Relaxed point defects in Ni7PtSi8 (P-1)

Each is one defect in a periodic cell, named by the atoms that it adds and removes. Nearby atoms may have rearranged, and its site needn't be the most stable one. Unless it was free, the lattice is the bulk crystal's, which may come from another functional.

Ir in place of one Ni atom (IrNi27Pt4Si32), relaxed in PBEsol:
64
Lattice="-4.1326 3.7851 -6.7579 4.1248 -3.7943 -6.7585 -6.9692 -7.6293 0.0008" pbc="T T T"
Si -6.672 -6.711 -12.694
Si -3.317 -2.806 -12.665
Si -3.77 -4.845 -10.988
Ni -2.593 -1.244 -10.978
Ir -1.304 1.145 -10.972
Ni -6.008 -5.033 -10.949
Ni -4.815 -2.661 -10.944
Si -0.254 -1.02 -10.931
Si -2.225 -7.211 -9.365
Ni -5.638 -8.812 -9.316
Ni -4.42 -6.401 -9.309
Ni -2.165 -4.971 -9.308
Si -6.318 -3.455 -9.281
Si 1.292 -3.462 -9.289
Si -3.196 -2.875 -9.347
Ni -0.913 -2.62 -9.295
Si -2.931 0.396 -9.348
Si -6.652 -6.64 -9.232
Si -4.212 -8.017 -7.673
Si -4.883 -0.412 -7.679
Pt -1.887 -8.821 -7.6
Ni -0.671 -6.43 -7.629
Ni -6.037 -5.024 -7.627
Ni 1.562 -5.009 -7.611
Si -3.746 -4.772 -7.65
Si -8.256 -4.2 -7.604
Si -0.668 -4.175 -7.597
Ni -4.818 -2.684 -7.614
Ni 2.782 -2.661 -7.642
Pt -2.543 -1.222 -7.619
Si -0.189 -1.021 -7.62
Ni -1.32 1.172 -7.616
Ni -5.692 -8.791 -5.917
Si -6.802 -6.62 -5.909
Pt -4.443 -6.405 -5.923
Ni -9.749 -4.997 -5.916
Ni -2.164 -4.947 -5.901
Si -6.315 -3.469 -5.92
Si 1.256 -3.44 -5.935
Si -3.229 -2.854 -5.873
Ni -8.531 -2.641 -5.901
Ni -0.946 -2.607 -5.898
Ni -6.303 -1.21 -5.875
Pt -5.078 1.179 -5.906
Si -2.104 -7.219 -5.839
Si -2.746 0.36 -5.837
Ni -6.059 -5.03 -4.224
Si -3.784 -4.762 -4.176
Si -8.27 -4.191 -4.225
Si -0.673 -4.168 -4.229
Ni -4.814 -2.671 -4.217
Ni -2.538 -1.244 -4.199
Si -0.282 -1.024 -4.227
Si -4.743 -0.438 -4.152
Ni -1.321 1.157 -4.188
Si -4.108 -7.952 -4.137
Si -6.677 -6.673 -2.586
Ni -2.176 -4.964 -2.57
Ni -0.97 -2.577 -2.557
Ni -5.671 -8.76 -2.511
Ni -4.397 -6.394 -2.515
Si -3.219 -2.793 -2.529
Si -0.28 -0.961 -0.88
Si -3.651 -4.821 -0.834

Ir in place of one Pt atom (IrNi28Pt3Si32), relaxed in PBEsol:
64
Lattice="-4.1326 3.7851 -6.7579 4.1248 -3.7943 -6.7585 -6.9692 -7.6293 0.0008" pbc="T T T"
Si -3.324 -2.801 -12.667
Si -6.709 -6.681 -12.63
Ni -6.027 -5.059 -10.954
Si -3.771 -4.832 -10.984
Ni -2.578 -1.219 -10.979
Ni -1.329 1.136 -10.972
Ni -4.808 -2.662 -10.937
Si -0.296 -0.961 -10.932
Si -2.225 -7.207 -9.368
Ni -5.655 -8.792 -9.32
Si -6.689 -6.618 -9.29
Ni -4.434 -6.4 -9.322
Ni -2.173 -4.967 -9.301
Si -6.329 -3.464 -9.288
Si 1.285 -3.443 -9.289
Si -3.196 -2.849 -9.316
Ni -0.916 -2.612 -9.305
Si -2.87 0.377 -9.344
Si -4.223 -8.012 -7.68
Si -4.817 -0.407 -7.676
Pt -1.891 -8.823 -7.607
Ni -0.67 -6.427 -7.633
Ni -6.048 -5.03 -7.622
Ni 1.564 -5.001 -7.622
Si -3.759 -4.789 -7.642
Si -8.279 -4.199 -7.598
Si -0.666 -4.163 -7.599
Ni -4.83 -2.693 -7.612
Ni 2.793 -2.662 -7.613
Ir -2.539 -1.22 -7.613
Si -0.205 -1.023 -7.605
Ni -1.305 1.172 -7.635
Ni -5.664 -8.811 -5.891
Si -6.798 -6.614 -5.908
Pt -4.438 -6.421 -5.903
Ni -9.773 -4.988 -5.901
Ni -2.157 -4.951 -5.902
Si -6.321 -3.465 -5.917
Si 1.291 -3.442 -5.917
Si -3.214 -2.832 -5.898
Ni -8.545 -2.635 -5.892
Ni -0.927 -2.612 -5.888
Ni -6.31 -1.203 -5.885
Si -2.76 0.348 -5.86
Pt -5.091 1.186 -5.905
Si -2.104 -7.228 -5.833
Ni -6.053 -5.031 -4.22
Si -3.77 -4.762 -4.177
Si -8.266 -4.201 -4.229
Si -0.65 -4.166 -4.225
Ni -4.801 -2.669 -4.224
Ni -2.541 -1.241 -4.191
Si -0.285 -1.021 -4.234
Si -4.747 -0.431 -4.153
Ni -1.331 1.148 -4.196
Si -4.106 -8.039 -4.146
Si -6.683 -6.681 -2.586
Ni -2.16 -4.964 -2.56
Ni -0.949 -2.577 -2.56
Ni -5.659 -8.788 -2.545
Ni -4.403 -6.417 -2.537
Si -3.204 -2.796 -2.529
Si -0.269 -0.967 -0.884
Si -3.656 -4.832 -0.846

Ir in place of one Si atom (IrNi28Pt4Si31), relaxed in PBEsol:
64
Lattice="-4.1326 3.7851 -6.7579 4.1248 -3.7943 -6.7585 -6.9692 -7.6293 0.0008" pbc="T T T"
Si -3.34 -2.777 -12.674
Si -6.774 -6.625 -12.603
Si -3.771 -4.832 -11.016
Ni -2.596 -1.215 -10.97
Ni -6.023 -5.067 -10.91
Ni -4.825 -2.668 -10.94
Si -0.329 -0.977 -10.914
Ni -1.25 1.112 -10.804
Ni -5.433 -8.816 -9.689
Si -2.243 -7.211 -9.366
Ni -4.407 -6.386 -9.371
Ni -0.985 -2.658 -9.392
Ni -2.187 -4.975 -9.309
Si -6.31 -3.454 -9.252
Si 1.25 -3.393 -9.332
Si -3.22 -2.882 -9.343
Si -2.888 0.394 -9.332
Si -6.631 -6.825 -9.134
Si -4.412 -7.961 -7.688
Si -4.825 -0.417 -7.678
Ni -1.367 1.219 -7.677
Pt -1.96 -8.793 -7.602
Ni -0.695 -6.381 -7.626
Ni -6.043 -5.044 -7.626
Ni 1.532 -4.964 -7.628
Si -3.757 -4.819 -7.636
Si -8.296 -4.203 -7.599
Si -0.682 -4.058 -7.597
Ni -4.803 -2.687 -7.611
Ni 2.679 -2.615 -7.609
Pt -2.499 -1.237 -7.614
Ir 0.214 -1.183 -7.608
Si -6.759 -6.871 -6.098
Si -6.293 -3.461 -5.951
Pt -4.434 -6.409 -5.855
Ni -2.161 -4.955 -5.894
Ni -9.818 -4.948 -5.869
Si 1.253 -3.408 -5.88
Si -3.228 -2.863 -5.871
Ni -8.572 -2.603 -5.945
Ni -6.313 -1.197 -5.919
Si -2.753 0.372 -5.884
Pt -5.1 1.192 -5.935
Si -2.133 -7.234 -5.812
Ni -0.981 -2.649 -5.799
Ni -5.466 -8.853 -5.504
Si -8.149 -4.162 -4.37
Ni -1.236 1.12 -4.349
Ni -6.038 -5.02 -4.23
Si -3.765 -4.756 -4.151
Si -0.669 -4.187 -4.19
Ni -4.817 -2.675 -4.221
Ni -2.569 -1.232 -4.202
Si -0.33 -1.021 -4.225
Si -4.768 -0.447 -4.191
Si -4.019 -8.007 -4.034
Ni -5.706 -8.748 -2.569
Si -6.741 -6.628 -2.596
Ni -4.426 -6.386 -2.494
Ni -2.175 -4.959 -2.529
Si -3.231 -2.773 -2.518
Ni -0.97 -2.575 -2.538
Si -0.303 -0.912 -0.882
Si -3.716 -4.778 -0.843
